Relaxed surfaces of NaSrTa2O6 (Cmmm)

Miller indices refer to the conventional cell with roughly a = 8.0 Å, b = 8.0 Å, c = 4.0 Å. A slab's termination, or an adsorbate's site, needn't be the most stable one. Unless it was free, the lattice is the bulk crystal's, which may come from another functional.

A (001) slab (3 Na, 18 O, 3 Sr and 6 Ta atoms), relaxed in r2SCAN with the first 14 atoms held:
30
Lattice="5.6113 0 0 -0.0079 5.6113 0 0 0 25.4127" pbc="T T F"
O 2.806 0 6.498
O -0.004 2.806 6.498
Sr 2.802 2.806 6.541
Na 0 0 6.769
Ta 2.806 0 8.408
Ta -0.004 2.806 8.408
O 1.244 1.245 8.486
O 3.993 1.616 8.456
O 1.61 3.995 8.456
O 4.36 4.366 8.486
Na 0 0 10.455
O 2.806 0 10.455
O -0.004 2.806 10.455
Sr 2.802 2.806 10.455
Ta 2.806 0 12.448
Ta -0.004 2.806 12.448
O 1.254 1.256 12.476
O 4.013 1.596 12.476
O 1.59 4.015 12.476
O 4.35 4.356 12.476
Na 0 0 14.524
O 2.806 0 14.476
O -0.004 2.806 14.476
Sr 2.802 2.806 14.528
Ta 2.806 0 16.37
Ta -0.004 2.806 16.37
O 1.401 1.403 16.467
O 4.184 1.426 16.482
O 1.42 4.186 16.482
O 4.202 4.208 16.467

A (001) slab (3 Na, 18 O, 3 Sr and 6 Ta atoms), relaxed in r2SCAN with the first 16 atoms held:
30
Lattice="5.6113 0 0 -0.0079 5.6113 0 0 0 25.4127" pbc="T T F"
O 1.399 1.401 6.444
O 4.183 1.426 6.431
O 1.421 4.185 6.431
O 4.204 4.21 6.444
Ta 2.806 0 6.538
Ta -0.004 2.806 6.538
Na 0 0 8.365
O 2.806 0 8.436
O -0.004 2.806 8.436
Sr 2.802 2.806 8.382
Ta 2.806 0 10.455
O 1.261 1.263 10.455
O 4.02 1.589 10.455
Ta -0.004 2.806 10.455
O 1.584 4.022 10.455
O 4.342 4.349 10.455
Na 0 0 12.41
Sr 2.802 2.806 12.433
O 2.806 0 12.457
O -0.004 2.806 12.457
O 1.242 1.244 14.425
O 4.362 4.368 14.425
Ta 2.806 0 14.502
O 3.99 1.619 14.452
Ta -0.004 2.806 14.502
O 1.613 3.992 14.452
Na 0 0 16.138
O 2.806 0 16.412
O -0.004 2.806 16.412
Sr 2.802 2.806 16.366

A (001) slab with F added as an adsorbate (1 F, 6 Na, 36 O, 6 Sr and 12 Ta atoms), relaxed in r2SCAN with the first 28 atoms held:
61
Lattice="5.6033 5.6113 0 -5.6192 5.6113 0 0 0 25.4127" pbc="T T F"
Sr -2.81 2.806 6.541
O -0.004 2.806 6.498
Sr 2.802 2.806 6.541
O -2.814 5.611 6.498
O 2.798 5.611 6.498
O -0.012 8.417 6.498
Na 0 0 6.769
Na -0.008 5.611 6.769
Ta -0.004 2.806 8.408
Ta -2.814 5.611 8.408
Ta 2.798 5.611 8.408
Ta -0.012 8.417 8.408
O 1.244 1.245 8.486
O -1.618 1.616 8.456
O -4.001 3.995 8.456
O 1.61 3.995 8.456
O -1.251 4.366 8.486
O 4.36 4.366 8.486
O 1.236 6.857 8.486
O -1.626 7.227 8.456
Na 0 0 10.455
Sr -2.81 2.806 10.455
O -0.004 2.806 10.455
Sr 2.802 2.806 10.455
O -2.814 5.611 10.455
Na -0.008 5.611 10.455
O 2.798 5.611 10.455
O -0.012 8.417 10.455
Ta -0.004 2.806 12.432
Ta 2.798 5.611 12.445
Ta -0.012 8.417 12.43
O 1.258 1.262 12.477
O -1.598 1.597 12.462
O -4.024 4.019 12.475
O 1.59 4.014 12.462
O -1.266 4.35 12.477
Ta -2.814 5.611 12.487
O 1.249 6.872 12.455
O -1.603 7.204 12.475
O -1.273 9.962 12.455
O -0.004 2.806 14.459
Sr -2.802 2.851 14.542
O -2.814 5.611 14.496
O 2.798 5.611 14.46
Sr -2.825 8.372 14.542
O -0.012 8.417 14.455
Na -5.53 5.607 14.618
Na -0.097 5.616 14.618
Ta -0.004 2.806 16.338
Ta 2.798 5.611 16.343
Ta -0.012 8.417 16.334
O 1.392 1.415 16.431
O -1.4 4.196 16.431
O 1.417 4.189 16.445
O 4.2 4.206 16.433
O -1.421 7.043 16.438
O 1.396 7.016 16.433
O 4.178 7.033 16.445
O 1.397 9.791 16.438
Ta -2.814 5.611 16.563
F -2.814 5.611 18.463

A (001) slab with F added as an adsorbate (1 F, 6 Na, 36 O, 6 Sr and 12 Ta atoms), relaxed in r2SCAN with the first 32 atoms held:
61
Lattice="5.6033 5.6113 0 -5.6192 5.6113 0 0 0 25.4127" pbc="T T F"
O -1.428 1.426 6.431
O 1.399 1.401 6.444
O -4.191 4.185 6.431
O -1.407 4.21 6.444
O 1.421 4.185 6.431
O 4.204 4.21 6.444
O -1.436 7.038 6.431
O 1.391 7.013 6.444
Ta -0.004 2.806 6.538
Ta -2.814 5.611 6.538
Ta 2.798 5.611 6.538
Ta -0.012 8.417 6.538
Na 0 0 8.365
Sr -2.81 2.806 8.382
O -0.004 2.806 8.436
Sr 2.802 2.806 8.382
O -2.814 5.611 8.436
Na -0.008 5.611 8.365
O 2.798 5.611 8.436
O -0.012 8.417 8.436
O 1.261 1.263 10.455
O -1.592 1.589 10.455
Ta -0.004 2.806 10.455
O -4.028 4.022 10.455
O 1.584 4.022 10.455
O -1.269 4.349 10.455
O 4.342 4.349 10.455
Ta -2.814 5.611 10.455
Ta 2.798 5.611 10.455
O 1.253 6.874 10.455
O -1.6 7.201 10.455
Ta -0.012 8.417 10.455
Sr -2.787 2.783 12.447
O 0.051 2.858 12.433
O 2.745 5.556 12.433
O -2.811 5.651 12.431
O -0.052 8.415 12.431
Na -5.603 5.595 12.469
Na 0.038 5.566 12.528
Sr -2.815 8.414 12.483
O -1.211 1.21 14.229
O -4.372 4.366 14.304
O -1.633 3.98 14.356
O -1.278 6.88 14.434
O 1.621 7.239 14.356
Ta 0.006 2.784 14.534
O 1.25 4.355 14.55
Ta -2.797 5.579 14.492
Ta 2.819 5.601 14.534
O -4.009 7.215 14.492
Ta 0.02 8.4 14.492
O -1.617 9.61 14.492
Na -0.026 0.026 16.217
O -0.285 2.706 16.368
Sr -2.833 2.829 16.437
O -2.893 5.497 16.378
O 2.897 5.893 16.368
O 0.103 8.497 16.378
Sr -2.412 8.012 16.656
Na 0.886 4.718 17.083
F 2.134 3.473 18.287

A (001) slab (6 Na, 36 O, 6 Sr and 12 Ta atoms), relaxed in r2SCAN with the first 28 atoms held:
60
Lattice="5.6033 5.6113 0 -5.6192 5.6113 0 0 0 25.4127" pbc="T T F"
Sr -2.81 2.806 6.541
O -0.004 2.806 6.498
Sr 2.802 2.806 6.541
O -2.814 5.611 6.498
O 2.798 5.611 6.498
O -0.012 8.417 6.498
Na 0 0 6.769
Na -0.008 5.611 6.769
Ta -0.004 2.806 8.408
Ta -2.814 5.611 8.408
Ta 2.798 5.611 8.408
Ta -0.012 8.417 8.408
O 1.244 1.245 8.486
O -1.618 1.616 8.456
O -4.001 3.995 8.456
O 1.61 3.995 8.456
O -1.251 4.366 8.486
O 4.36 4.366 8.486
O 1.236 6.857 8.486
O -1.626 7.227 8.456
Na 0 0 10.455
Sr -2.81 2.806 10.455
O -0.004 2.806 10.455
Sr 2.802 2.806 10.455
O -2.814 5.611 10.455
Na -0.008 5.611 10.455
O 2.798 5.611 10.455
O -0.012 8.417 10.455
Ta -0.004 2.806 12.449
Ta -2.814 5.611 12.449
Ta 2.798 5.611 12.449
Ta -0.012 8.417 12.449
O 1.246 1.247 12.478
O -1.606 1.603 12.477
O -4.013 4.008 12.476
O 1.598 4.008 12.477
O -1.253 4.364 12.478
O 4.357 4.364 12.478
O 1.238 6.859 12.478
O -1.614 7.215 12.476
Sr -2.809 2.805 14.53
O -0.004 2.806 14.477
Sr 2.801 2.806 14.53
Na -5.618 5.611 14.527
O -2.814 5.611 14.477
Na -0.009 5.611 14.527
O 2.798 5.611 14.477
O -0.012 8.417 14.477
Ta -0.004 2.806 16.372
Ta -2.814 5.611 16.371
Ta 2.798 5.611 16.371
Ta -0.012 8.417 16.371
O -1.43 1.427 16.483
O 1.399 1.401 16.472
O -4.19 4.184 16.483
O -1.407 4.211 16.472
O 1.422 4.184 16.483
O 4.204 4.21 16.471
O -1.437 7.039 16.483
O 1.391 7.012 16.471
